Relaxed structures from a DFT study of the C vacancy at the Si core of the basal 30° Shockley partial in SiC (P63mc)

They can include metastable forms and reference structures, such as a clean host or a free molecule. Learned potentials proposed many of the starting structures, and made any amorphous part.

The defect in the dipole's cell (C447Si448, charge -2), relaxed in r2SCAN:
895
Lattice="19.1785 -20.1684 -0.681 18.2296 20.1684 0.7312 0 0 12.3107" pbc="T T T"
Si 11.869 0.265 0.047
Si 17.146 0.311 0.033
Si 20.817 -2.2 0.133
C 15.394 -0.33 0.088
C 17.275 -17.953 0.196
Si 20.835 -17.332 0.196
C 20.893 -5.354 0.238
Si 19.105 -4.728 0.228
C 19.047 -2.834 0.159
C 24.418 -2.804 0.18
Si 15.49 -2.219 0.194
Si 26.209 -2.123 0.166
C 15.556 -15.431 0.294
C 20.89 -15.441 0.25
Si 19.113 -14.809 0.263
C 19.142 -12.913 0.294
C 24.503 -12.925 0.312
Si 15.584 -12.29 0.331
Si 20.925 -12.289 0.292
C 15.593 -10.403 0.329
C 20.932 -10.398 0.301
Si 17.368 -9.773 0.304
Si 22.714 -9.76 0.319
C 17.361 -7.879 0.284
C 22.704 -7.861 0.31
Si 15.581 -7.263 0.3
Si 20.918 -7.243 0.28
C 15.56 -5.376 0.273
C 26.276 -5.292 0.342
Si 13.781 -4.758 0.313
Si 24.472 -4.689 0.268
C 13.74 -2.863 0.277
Si 10.249 -2.32 0.338
C 13.808 -12.901 0.374
C 10.257 -10.396 0.433
C 26.288 -10.4 0.377
Si 12.036 -9.781 0.381
Si 28.07 -9.755 0.442
C 12.032 -7.895 0.36
Si 10.252 -7.291 0.42
Si 26.283 -7.196 0.379
C 10.248 -5.416 0.423
C 28.064 -7.846 0.463
Si 8.478 -4.788 0.497
Si 29.865 -4.607 0.489
C 8.486 -2.908 0.535
C 29.907 -2.67 0.529
C 31.648 -5.315 0.58
Si 4.997 -2.222 0.649
Si 8.668 0.248 0.591
C 3.221 -2.845 0.664
Si 31.729 -2.134 0.665
C 5.076 -0.328 0.748
C 31.887 -0.262 0.849
Si 3.326 0.313 0.776
Si 35.422 0.323 0.84
Si 30.096 0.447 0.834
C 3.428 2.203 0.873
Si 7.051 2.789 0.937
C 8.849 2.115 0.988
Si 33.737 2.844 0.969
C 7.092 4.687 0.994
Si 5.304 5.341 0.963
Si 7.112 7.867 1.036
C 30.234 2.326 1.083
Si 10.699 5.301 1.12
Si 32.017 5.372 1.083
C 10.69 7.215 1.119
Si 28.488 2.952 1.155
C 28.489 4.822 1.177
Si 26.715 5.405 1.25
C 26.708 7.291 1.239
Si 12.472 7.861 1.202
Si 28.489 7.894 1.181
C 12.462 9.76 1.21
Si 24.928 10.392 1.231
C 24.928 12.276 1.225
Si 12.457 12.954 1.236
C 24.997 2.245 1.333
C 12.498 4.686 1.257
C 23.184 4.748 1.33
Si 16.079 5.352 1.328
Si 21.41 5.368 1.347
C 16.052 7.248 1.282
C 21.385 7.262 1.312
Si 17.829 7.878 1.304
Si 23.158 7.888 1.288
C 17.817 9.767 1.291
C 23.15 9.772 1.268
Si 14.243 10.403 1.257
Si 19.596 10.399 1.292
C 14.243 12.305 1.275
C 19.602 12.293 1.299
Si 17.824 12.919 1.305
Si 23.158 12.905 1.271
C 17.85 14.807 1.335
C 23.174 14.79 1.3
Si 16.074 15.447 1.331
Si 21.408 15.43 1.335
Si 25.088 0.344 1.448
C 14.34 2.191 1.423
C 19.706 2.215 1.433
Si 12.525 2.788 1.354
Si 17.921 2.836 1.43
Si 23.233 2.855 1.38
C 17.866 4.726 1.36
C 16.132 17.339 1.394
Si 17.917 17.967 1.414
C 23.333 -0.296 1.543
Si 19.809 0.318 1.539
C 18.01 19.862 1.496
C 18.057 -0.321 1.577
Si 14.453 0.299 1.602
C 19.935 -17.957 1.722
Si 18.166 -17.329 1.743
C 16.39 -2.846 1.733
C 21.722 -2.823 1.694
Si 18.149 -2.21 1.686
Si 23.5 -2.178 1.684
C 12.662 -0.352 1.695
C 18.219 -15.437 1.798
Si 16.445 -14.806 1.833
Si 21.793 -14.814 1.798
C 21.82 -12.915 1.828
Si 18.251 -12.29 1.838
Si 23.607 -12.29 1.848
C 18.26 -10.401 1.841
Si 20.038 -9.767 1.837
C 14.693 -7.881 1.849
C 20.029 -7.872 1.821
Si 18.247 -7.253 1.816
C 18.222 -5.365 1.779
C 23.576 -5.336 1.811
Si 16.44 -4.74 1.793
Si 21.781 -4.716 1.771
C 27.193 -2.707 1.798
Si 12.827 -2.235 1.808
C 16.472 -12.911 1.862
Si 12.925 -12.281 1.925
C 12.928 -10.399 1.913
C 23.61 -10.395 1.864
Si 14.702 -9.774 1.871
Si 25.394 -9.752 1.906
C 25.385 -7.845 1.908
Si 12.912 -7.27 1.886
Si 23.596 -7.226 1.853
C 12.893 -5.381 1.869
Si 11.113 -4.761 1.945
Si 27.185 -4.627 1.885
Si 9.365 -9.781 1.98
C 9.362 -7.902 1.965
Si 7.589 -7.281 2.024
Si 28.964 -7.19 2.011
C 7.597 -5.403 2.046
C 28.974 -5.279 2.016
C 11.066 -2.833 1.951
Si 5.837 -4.752 2.105
Si 32.566 -4.695 2.141
Si 7.665 -2.26 2.117
Si 29.04 -2.082 2.095
C 5.877 -2.857 2.162
C 32.622 -2.804 2.208
Si 2.346 -2.208 2.214
C 7.828 -0.368 2.195
Si 34.42 -2.188 2.258
C 2.424 -0.313 2.293
Si 0.668 0.32 2.316
Si 6.026 0.287 2.276
C 34.528 -0.296 2.368
Si 32.751 0.34 2.398
Si 27.621 0.542 2.375
C 6.128 2.175 2.443
Si 4.345 2.821 2.429
C 29.286 -0.244 2.478
C 32.856 2.232 2.512
C 4.396 4.714 2.486
Si 9.782 2.729 2.619
Si 31.103 2.886 2.598
C 9.792 4.648 2.623
C 31.139 4.776 2.643
Si 8.002 5.313 2.557
C 8.009 7.225 2.58
Si 9.793 7.858 2.647
C 27.618 2.369 2.725
Si 29.373 5.41 2.707
C 29.377 7.294 2.714
C 9.787 9.762 2.67
Si 11.566 10.408 2.737
Si 25.858 2.909 2.836
C 25.828 4.789 2.81
Si 13.396 5.333 2.798
C 13.375 7.235 2.756
C 24.043 7.279 2.827
Si 15.154 7.872 2.808
Si 20.496 7.882 2.848
Si 25.82 7.895 2.783
C 15.141 9.765 2.802
C 20.486 9.769 2.83
C 25.816 9.773 2.763
Si 16.923 10.4 2.826
Si 22.263 10.398 2.811
C 11.564 12.315 2.76
C 16.927 12.296 2.838
C 22.267 12.288 2.812
Si 15.145 12.928 2.823
Si 20.494 12.914 2.838
C 11.607 2.137 2.896
C 22.355 2.228 2.94
C 15.191 4.715 2.867
C 20.528 4.735 2.898
Si 18.749 5.36 2.892
Si 24.059 5.39 2.852
C 18.721 7.255 2.85
C 15.169 14.817 2.852
C 20.516 14.801 2.868
Si 18.746 15.438 2.884
C 18.796 17.331 2.942
C 26.034 -0.254 3.021
C 17.037 2.206 2.978
Si 15.241 2.825 2.951
Si 20.581 2.845 2.958
C 15.402 -0.334 3.133
C 20.692 -0.312 3.1
Si 17.15 0.31 3.091
Si 22.446 0.331 3.055
C 19.044 -2.834 3.24
Si 20.813 -2.199 3.212
C 17.277 -17.953 3.275
Si 20.837 -17.332 3.272
C 20.891 -15.441 3.328
Si 19.113 -14.809 3.341
C 15.561 -5.377 3.347
C 20.891 -5.354 3.317
Si 19.103 -4.729 3.307
Si 24.476 -4.686 3.345
C 13.74 -2.868 3.334
C 24.437 -2.79 3.256
Si 15.49 -2.223 3.259
Si 26.231 -2.113 3.27
Si 11.792 0.255 3.296
C 15.559 -15.429 3.375
C 19.142 -12.913 3.372
C 24.501 -12.922 3.389
Si 15.586 -12.288 3.41
Si 20.925 -12.289 3.369
C 15.594 -10.402 3.404
C 20.932 -10.398 3.378
Si 17.369 -9.772 3.381
Si 22.713 -9.761 3.397
C 12.033 -7.895 3.437
C 17.361 -7.879 3.36
C 22.703 -7.863 3.388
Si 15.582 -7.263 3.378
Si 20.917 -7.243 3.358
C 26.278 -5.295 3.419
Si 13.782 -4.76 3.385
C 13.811 -12.895 3.457
C 10.257 -10.393 3.512
C 26.289 -10.399 3.454
Si 12.037 -9.78 3.458
Si 28.071 -9.754 3.516
C 28.067 -7.842 3.534
Si 10.252 -7.292 3.489
Si 26.283 -7.199 3.455
C 10.247 -5.419 3.494
Si 8.475 -4.794 3.586
Si 29.884 -4.669 3.597
C 8.474 -2.919 3.646
Si 10.228 -2.318 3.598
C 31.666 -5.337 3.659
C 3.222 -2.845 3.735
C 29.928 -2.778 3.656
Si 4.999 -2.222 3.718
Si 31.74 -2.168 3.759
C 5.086 -0.327 3.791
Si 3.331 0.312 3.833
Si 8.595 0.263 3.841
C 31.869 -0.281 3.938
Si 35.424 0.323 3.915
C 3.431 2.203 3.947
Si 30.105 0.366 4.011
Si 7.037 2.804 4.021
Si 33.742 2.847 4.05
Si 5.3 5.346 4.041
C 8.813 2.139 4.084
C 30.214 2.255 4.135
C 7.084 4.696 4.073
Si 7.112 7.867 4.113
C 10.218 -0.507 4.16
Si 28.476 2.92 4.244
Si 10.7 5.301 4.194
Si 32.023 5.382 4.168
C 10.69 7.215 4.195
C 12.503 4.691 4.328
C 28.489 4.803 4.261
Si 26.716 5.407 4.329
C 26.71 7.292 4.318
Si 12.472 7.86 4.278
Si 28.489 7.898 4.26
C 12.463 9.76 4.286
C 23.15 9.774 4.346
Si 14.246 10.399 4.334
Si 24.928 10.394 4.309
C 24.929 12.278 4.302
Si 12.466 12.941 4.314
Si 23.158 12.906 4.346
C 24.997 2.258 4.404
Si 12.538 2.798 4.425
C 17.864 4.726 4.439
C 23.182 4.752 4.407
Si 16.077 5.351 4.406
Si 21.408 5.37 4.424
C 16.051 7.248 4.359
C 21.384 7.264 4.39
Si 17.828 7.877 4.381
Si 23.157 7.891 4.366
C 17.817 9.767 4.368
Si 19.596 10.399 4.37
C 14.249 12.298 4.353
C 19.602 12.292 4.376
Si 17.824 12.919 4.383
C 17.85 14.807 4.412
C 23.174 14.79 4.373
Si 16.074 15.446 4.407
Si 21.409 15.431 4.41
Si 25.112 0.362 4.516
C 14.357 2.192 4.495
C 19.702 2.215 4.512
Si 17.917 2.835 4.508
Si 23.229 2.86 4.456
C 16.132 17.338 4.469
Si 17.919 17.967 4.49
C 23.354 -0.291 4.599
Si 19.796 0.318 4.619
C 18.01 19.861 4.574
C 18.037 -0.32 4.659
Si 14.537 0.298 4.664
C 19.939 -17.959 4.799
Si 18.169 -17.33 4.821
Si 21.782 -4.715 4.847
C 16.379 -2.843 4.812
C 21.727 -2.821 4.769
Si 18.141 -2.209 4.765
Si 23.504 -2.174 4.758
C 12.847 -0.367 4.752
C 18.22 -15.438 4.877
Si 16.447 -14.807 4.913
Si 21.79 -14.81 4.876
C 16.473 -12.911 4.941
C 21.819 -12.913 4.906
Si 18.251 -12.291 4.916
Si 23.606 -12.291 4.926
C 18.259 -10.401 4.919
C 23.61 -10.396 4.942
Si 14.706 -9.78 4.949
Si 20.038 -9.768 4.915
C 14.704 -7.895 4.927
C 20.027 -7.872 4.899
Si 18.245 -7.253 4.894
Si 23.597 -7.228 4.928
C 12.926 -5.42 4.946
C 18.218 -5.364 4.857
C 23.577 -5.336 4.884
Si 16.435 -4.738 4.871
C 27.192 -2.729 4.884
Si 12.873 -2.262 4.882
Si 12.925 -12.28 5.005
C 12.928 -10.398 4.992
Si 25.394 -9.755 4.983
C 9.364 -7.895 5.045
C 25.386 -7.847 4.984
Si 12.929 -7.29 4.964
Si 11.153 -4.84 5.019
Si 27.185 -4.649 4.966
C 11.166 -3.01 5.021
Si 9.367 -9.778 5.06
Si 7.588 -7.283 5.104
Si 28.962 -7.212 5.095
C 7.589 -5.408 5.126
C 28.971 -5.314 5.104
Si 5.828 -4.758 5.183
Si 32.576 -4.713 5.223
C 5.844 -2.871 5.242
Si 7.601 -2.252 5.199
Si 29.024 -2.134 5.197
C 32.637 -2.823 5.288
Si 2.354 -2.208 5.29
Si 34.43 -2.196 5.335
C 7.616 -0.358 5.295
C 2.445 -0.313 5.368
C 34.535 -0.303 5.44
Si 0.679 0.318 5.391
Si 5.93 0.303 5.367
C 29.171 -0.259 5.528
Si 32.774 0.331 5.474
C 6.103 2.189 5.524
Si 4.334 2.833 5.509
C 32.855 2.223 5.585
C 4.39 4.721 5.564
Si 8.003 5.314 5.633
Si 9.801 2.742 5.686
Si 31.097 2.858 5.665
C 9.798 4.655 5.7
C 31.132 4.752 5.711
C 8.008 7.224 5.658
Si 9.793 7.856 5.724
C 9.786 9.76 5.747
C 27.593 2.368 5.798
Si 29.374 5.411 5.78
C 13.373 7.232 5.835
C 29.379 7.293 5.789
C 25.817 9.775 5.841
Si 11.568 10.402 5.815
C 11.567 12.306 5.838
C 10.245 -0.516 5.9
Si 25.842 2.918 5.914
C 15.189 4.715 5.948
C 25.824 4.793 5.889
Si 13.394 5.33 5.879
Si 24.056 5.393 5.93
C 18.721 7.255 5.928
C 24.043 7.281 5.904
Si 15.153 7.87 5.886
Si 20.496 7.882 5.926
Si 25.821 7.896 5.862
C 15.142 9.761 5.879
C 20.486 9.77 5.908
Si 16.924 10.397 5.904
Si 22.263 10.399 5.89
C 16.93 12.292 5.916
C 22.268 12.29 5.89
Si 15.149 12.922 5.902
Si 20.495 12.915 5.916
C 15.177 14.81 5.931
C 20.518 14.802 5.945
C 11.638 2.155 5.955
C 22.358 2.228 6.017
Si 15.237 2.824 6.032
Si 20.582 2.844 6.035
C 20.529 4.735 5.975
Si 18.749 5.36 5.969
Si 18.747 15.438 5.961
C 18.801 17.332 6.018
C 25.949 -0.286 6.064
Si 22.458 0.332 6.123
C 17.034 2.207 6.06
C 15.393 -0.33 6.244
C 20.702 -0.312 6.17
Si 11.869 0.265 6.202
Si 17.145 0.311 6.189
Si 27.601 0.545 6.163
C 19.045 -2.834 6.313
C 24.425 -2.802 6.334
Si 15.49 -2.219 6.35
Si 20.814 -2.2 6.287
Si 26.211 -2.14 6.348
C 17.276 -17.955 6.351
Si 20.836 -17.332 6.351
C 20.891 -15.441 6.406
Si 19.114 -14.809 6.419
C 19.143 -12.913 6.449
Si 20.925 -12.289 6.447
C 17.36 -7.88 6.44
Si 20.917 -7.243 6.435
C 15.56 -5.376 6.428
C 20.892 -5.355 6.393
Si 19.103 -4.729 6.383
Si 24.471 -4.694 6.423
C 13.739 -2.863 6.432
C 15.556 -15.436 6.452
C 13.806 -12.911 6.534
C 24.502 -12.926 6.467
Si 15.583 -12.294 6.489
C 15.591 -10.406 6.485
C 20.932 -10.398 6.456
C 26.287 -10.403 6.532
Si 12.036 -9.78 6.538
Si 17.368 -9.774 6.459
Si 22.713 -9.761 6.474
C 12.032 -7.895 6.516
C 22.703 -7.863 6.465
Si 15.581 -7.263 6.456
Si 26.282 -7.207 6.534
C 26.274 -5.303 6.496
Si 13.781 -4.758 6.469
Si 10.249 -2.32 6.493
C 10.257 -10.397 6.59
Si 28.069 -9.762 6.595
C 28.064 -7.856 6.614
Si 10.252 -7.29 6.577
C 10.248 -5.416 6.579
C 31.671 -5.35 6.737
Si 8.478 -4.788 6.652
Si 29.889 -4.693 6.678
C 8.486 -2.908 6.691
C 29.94 -2.803 6.724
Si 8.668 0.248 6.747
C 3.221 -2.845 6.819
Si 4.997 -2.223 6.805
Si 31.752 -2.191 6.835
C 5.077 -0.328 6.903
Si 3.327 0.312 6.931
C 31.89 -0.3 6.993
Si 35.429 0.321 6.99
C 3.429 2.203 7.028
Si 30.144 0.331 7.097
C 8.849 2.115 7.143
Si 7.051 2.789 7.092
Si 33.737 2.84 7.13
C 7.091 4.686 7.149
Si 5.303 5.34 7.118
C 30.206 2.232 7.202
Si 32.014 5.358 7.248
Si 7.112 7.864 7.191
Si 28.483 2.953 7.321
C 28.493 4.817 7.335
Si 10.698 5.301 7.275
C 10.689 7.215 7.274
Si 28.491 7.892 7.34
C 12.498 4.686 7.412
Si 26.715 5.407 7.409
C 16.052 7.247 7.437
C 26.71 7.29 7.395
Si 12.472 7.859 7.357
Si 23.157 7.89 7.445
C 12.463 9.757 7.364
C 17.818 9.766 7.446
C 23.15 9.773 7.425
Si 14.247 10.395 7.412
Si 19.597 10.398 7.448
Si 24.928 10.392 7.388
C 14.252 12.293 7.431
C 24.928 12.277 7.382
Si 12.469 12.93 7.393
Si 23.158 12.905 7.426
C 24.999 2.248 7.485
Si 12.525 2.788 7.509
Si 23.23 2.857 7.537
C 17.866 4.726 7.516
C 23.184 4.749 7.485
Si 16.079 5.351 7.483
Si 21.409 5.368 7.503
C 21.385 7.263 7.468
Si 17.829 7.877 7.459
C 19.603 12.292 7.454
Si 17.826 12.917 7.46
C 17.853 14.805 7.49
C 23.174 14.789 7.456
Si 16.078 15.442 7.486
Si 21.408 15.43 7.49
C 16.138 17.334 7.546
Si 25.083 0.345 7.611
C 14.34 2.191 7.579
C 19.705 2.215 7.589
Si 17.921 2.837 7.586
Si 17.922 17.965 7.567
C 18.014 19.86 7.646
C 18.056 -0.321 7.732
C 23.34 -0.299 7.686
Si 19.807 0.319 7.695
C 21.72 -2.824 7.846
Si 18.148 -2.21 7.842
Si 23.496 -2.183 7.84
Si 14.452 0.299 7.757
C 19.936 -17.959 7.876
Si 18.167 -17.33 7.898
C 18.222 -5.365 7.935
Si 16.44 -4.74 7.948
Si 21.78 -4.717 7.925
C 16.39 -2.847 7.888
C 12.662 -0.352 7.851
C 18.22 -15.439 7.953
Si 16.446 -14.809 7.988
Si 21.793 -14.815 7.953
C 16.474 -12.913 8.017
C 21.82 -12.916 7.984
Si 18.251 -12.291 7.993
Si 23.606 -12.292 8.003
C 18.26 -10.402 7.997
C 23.609 -10.397 8.019
Si 14.7 -9.776 8.027
Si 20.038 -9.768 7.992
C 14.693 -7.883 8.004
C 20.028 -7.872 7.976
Si 12.912 -7.27 8.042
Si 18.247 -7.253 7.971
Si 23.596 -7.229 8.007
C 12.893 -5.381 8.024
C 23.575 -5.338 7.964
Si 27.185 -4.654 8.041
C 27.196 -2.731 7.952
Si 12.827 -2.235 7.964
Si 12.923 -12.285 8.08
C 12.926 -10.402 8.068
Si 9.365 -9.783 8.136
Si 25.393 -9.757 8.061
C 9.361 -7.903 8.121
C 25.384 -7.852 8.062
Si 11.113 -4.761 8.101
C 11.066 -2.833 8.107
Si 7.589 -7.281 8.18
Si 28.96 -7.218 8.172
C 7.597 -5.404 8.201
C 28.967 -5.328 8.179
Si 5.837 -4.753 8.26
Si 32.577 -4.72 8.303
C 5.876 -2.858 8.318
Si 7.665 -2.26 8.272
Si 29.06 -2.166 8.275
C 32.643 -2.833 8.364
Si 2.346 -2.209 8.369
Si 34.432 -2.198 8.412
C 7.828 -0.368 8.35
C 2.425 -0.314 8.447
Si 6.026 0.287 8.432
C 34.545 -0.306 8.51
Si 0.669 0.318 8.47
Si 27.663 0.525 8.535
C 29.297 -0.311 8.635
Si 32.776 0.319 8.557
C 6.128 2.175 8.599
Si 4.345 2.82 8.584
C 4.397 4.713 8.642
C 32.85 2.212 8.661
Si 8.001 5.312 8.712
C 8.008 7.223 8.736
Si 9.782 2.729 8.774
Si 31.075 2.806 8.767
C 9.792 4.647 8.778
C 31.126 4.724 8.795
Si 9.792 7.856 8.803
C 9.786 9.758 8.826
C 27.624 2.352 8.88
Si 29.372 5.391 8.873
C 13.375 7.234 8.912
C 29.378 7.281 8.871
Si 25.822 7.891 8.942
C 25.816 9.77 8.92
Si 11.568 10.4 8.893
C 11.567 12.302 8.917
Si 25.862 2.899 8.998
C 15.191 4.715 9.023
C 25.832 4.78 8.965
Si 13.396 5.333 8.954
Si 18.749 5.36 9.048
Si 24.062 5.386 9.009
C 18.721 7.255 9.006
C 24.045 7.275 8.982
Si 15.154 7.869 8.964
Si 20.496 7.881 9.004
C 15.143 9.76 8.958
C 20.486 9.769 8.986
Si 16.925 10.396 8.982
Si 22.263 10.398 8.968
C 16.932 12.291 8.994
C 22.267 12.288 8.968
Si 15.15 12.919 8.98
Si 20.494 12.914 8.994
C 15.18 14.807 9.009
C 20.516 14.801 9.024
Si 18.746 15.437 9.039
C 11.607 2.137 9.052
C 17.037 2.206 9.134
C 22.358 2.226 9.095
Si 15.241 2.825 9.107
Si 20.583 2.844 9.114
C 20.529 4.734 9.054
C 18.797 17.33 9.097
C 26.052 -0.256 9.153
Si 17.15 0.31 9.247
Si 22.451 0.329 9.21
C 15.402 -0.334 9.288
C 20.696 -0.312 9.251
C 17.275 -17.956 9.427
Si 20.836 -17.333 9.427
C 19.045 -2.834 9.394
C 24.427 -2.792 9.402
Si 15.491 -2.223 9.415
Si 20.813 -2.2 9.368
Si 26.224 -2.131 9.426
C 15.558 -15.434 9.526
C 20.891 -15.442 9.483
Si 19.114 -14.81 9.496
C 19.143 -12.913 9.527
C 24.5 -12.923 9.545
Si 20.925 -12.289 9.524
C 20.932 -10.399 9.534
Si 17.368 -9.774 9.536
C 17.36 -7.88 9.516
C 22.703 -7.864 9.543
Si 15.582 -7.264 9.533
Si 20.918 -7.243 9.513
C 15.561 -5.377 9.502
C 20.892 -5.355 9.472
Si 13.782 -4.76 9.541
Si 19.103 -4.729 9.462
Si 24.476 -4.688 9.499
C 13.741 -2.868 9.489
Si 11.792 0.255 9.451
C 13.809 -12.906 9.605
Si 15.584 -12.292 9.563
C 15.592 -10.405 9.559
C 26.287 -10.402 9.61
Si 12.036 -9.781 9.613
Si 22.713 -9.762 9.552
C 12.032 -7.896 9.592
Si 10.252 -7.292 9.644
Si 26.282 -7.207 9.609
C 10.247 -5.419 9.649
C 26.273 -5.31 9.567
C 10.256 -10.397 9.667
Si 28.07 -9.759 9.675
C 28.064 -7.853 9.696
Si 8.475 -4.794 9.741
C 31.672 -5.352 9.818
Si 29.886 -4.688 9.752
C 8.474 -2.919 9.801
C 29.938 -2.837 9.79
Si 10.228 -2.318 9.753
C 3.221 -2.845 9.891
Si 4.999 -2.222 9.874
Si 31.743 -2.198 9.91
C 5.085 -0.327 9.946
Si 3.33 0.312 9.989
Si 8.595 0.263 9.996
C 31.933 -0.32 10.068
Si 35.424 0.32 10.07
C 3.431 2.202 10.103
C 8.814 2.139 10.24
Si 7.037 2.804 10.177
Si 33.737 2.84 10.203
C 7.084 4.696 10.229
Si 5.3 5.345 10.197
C 10.218 -0.507 10.315
C 30.198 2.164 10.313
Si 10.7 5.301 10.35
Si 32.017 5.365 10.315
Si 7.111 7.865 10.269
Si 30.126 0.151 10.352
Si 28.486 2.863 10.423
C 28.491 4.77 10.422
C 10.69 7.215 10.351
Si 12.472 7.859 10.435
Si 28.489 7.892 10.416
C 12.463 9.757 10.444
C 12.503 4.69 10.484
Si 26.723 5.388 10.49
C 16.051 7.247 10.516
C 21.386 7.262 10.545
C 26.713 7.28 10.474
Si 17.829 7.876 10.538
Si 23.159 7.887 10.522
C 17.817 9.765 10.525
C 23.151 9.771 10.502
Si 14.247 10.396 10.49
Si 19.596 10.398 10.526
Si 24.928 10.393 10.464
C 14.252 12.292 10.508
C 19.602 12.292 10.532
C 24.929 12.277 10.458
Si 12.469 12.933 10.472
Si 17.825 12.917 10.539
Si 23.158 12.905 10.502
C 23.174 14.79 10.529
C 25.005 2.249 10.559
Si 12.538 2.798 10.581
Si 23.238 2.854 10.613
C 17.865 4.725 10.594
C 23.186 4.747 10.562
Si 16.078 5.35 10.562
Si 21.412 5.367 10.581
C 17.852 14.805 10.569
Si 16.076 15.443 10.565
Si 21.408 15.43 10.566
C 16.135 17.335 10.627
Si 17.92 17.966 10.647
C 23.359 -0.293 10.745
Si 25.129 0.354 10.68
C 14.357 2.192 10.651
C 19.703 2.214 10.667
Si 17.918 2.834 10.664
C 18.011 19.86 10.728
C 18.039 -0.32 10.813
Si 14.537 0.298 10.819
Si 19.8 0.317 10.774
C 21.725 -2.821 10.923
Si 18.142 -2.209 10.92
Si 23.505 -2.175 10.914
C 12.847 -0.367 10.907
C 19.938 -17.959 10.954
Si 18.167 -17.331 10.975
C 18.219 -15.439 11.031
Si 21.79 -14.811 11.032
Si 18.245 -7.253 11.049
C 18.219 -5.364 11.013
C 23.577 -5.337 11.039
Si 16.435 -4.738 11.027
Si 21.784 -4.715 11.002
C 16.38 -2.843 10.967
C 27.15 -2.743 10.997
Si 12.873 -2.262 11.037
Si 16.445 -14.808 11.065
C 16.472 -12.911 11.094
C 21.818 -12.913 11.062
Si 18.251 -12.291 11.071
Si 23.606 -12.291 11.082
C 12.928 -10.4 11.145
C 18.259 -10.401 11.074
C 23.61 -10.396 11.098
Si 14.706 -9.781 11.104
Si 20.038 -9.768 11.07
Si 25.394 -9.753 11.14
C 14.704 -7.895 11.082
C 20.027 -7.872 11.054
C 25.386 -7.846 11.142
Si 12.929 -7.29 11.119
Si 23.597 -7.227 11.084
C 12.926 -5.421 11.101
Si 27.177 -4.632 11.107
Si 12.924 -12.283 11.154
Si 9.366 -9.779 11.213
C 9.364 -7.895 11.199
Si 11.153 -4.84 11.175
C 11.166 -3.01 11.176
Si 28.978 -1.898 11.239
Si 7.588 -7.283 11.259
Si 28.959 -7.202 11.253
C 7.589 -5.408 11.282
C 28.96 -5.307 11.257
Si 5.828 -4.758 11.339
Si 32.574 -4.706 11.381
C 5.844 -2.871 11.397
Si 7.601 -2.253 11.354
Si 2.353 -2.208 11.447
C 32.634 -2.822 11.45
Si 34.424 -2.193 11.492
C 7.616 -0.358 11.45
C 2.442 -0.313 11.524
Si 0.676 0.318 11.548
Si 5.93 0.303 11.523
C 34.543 -0.302 11.599
Si 32.775 0.325 11.628
C 6.103 2.189 11.679
C 32.854 2.223 11.736
Si 4.334 2.833 11.664
C 4.39 4.721 11.72
Si 9.801 2.743 11.841
Si 31.088 2.853 11.819
Si 8.003 5.314 11.789
C 8.009 7.224 11.814
C 9.798 4.655 11.856
C 31.134 4.755 11.857
Si 29.374 5.403 11.933
C 29.379 7.289 11.943
Si 9.793 7.856 11.881
C 9.786 9.76 11.905
C 27.618 2.28 11.964
C 25.834 4.768 12.045
Si 13.394 5.33 12.035
C 13.373 7.232 11.992
Si 15.153 7.87 12.042
Si 25.822 7.892 12.016
C 15.141 9.763 12.037
C 25.817 9.772 11.995
Si 11.566 10.405 11.972
Si 22.264 10.398 12.045
C 11.564 12.309 11.995
C 22.268 12.289 12.045
C 10.245 -0.516 12.055
C 11.638 2.155 12.111
Si 25.874 2.874 12.076
C 15.189 4.714 12.104
C 20.53 4.733 12.13
Si 18.75 5.359 12.125
Si 24.066 5.38 12.086
C 18.722 7.255 12.084
C 24.047 7.273 12.059
Si 20.497 7.881 12.081
C 20.486 9.769 12.064
Si 16.923 10.398 12.06
C 16.929 12.293 12.073
Si 15.147 12.925 12.057
Si 20.495 12.915 12.072
C 15.175 14.812 12.088
C 20.518 14.802 12.101
Si 18.747 15.439 12.117
C 25.908 -0.288 12.231
C 17.035 2.206 12.215
C 22.361 2.226 12.171
Si 15.237 2.824 12.187
Si 20.585 2.842 12.19
C 18.799 17.332 12.176
C 20.705 -0.312 12.325
Si 22.466 0.328 12.279
Si 27.697 0.362 12.35
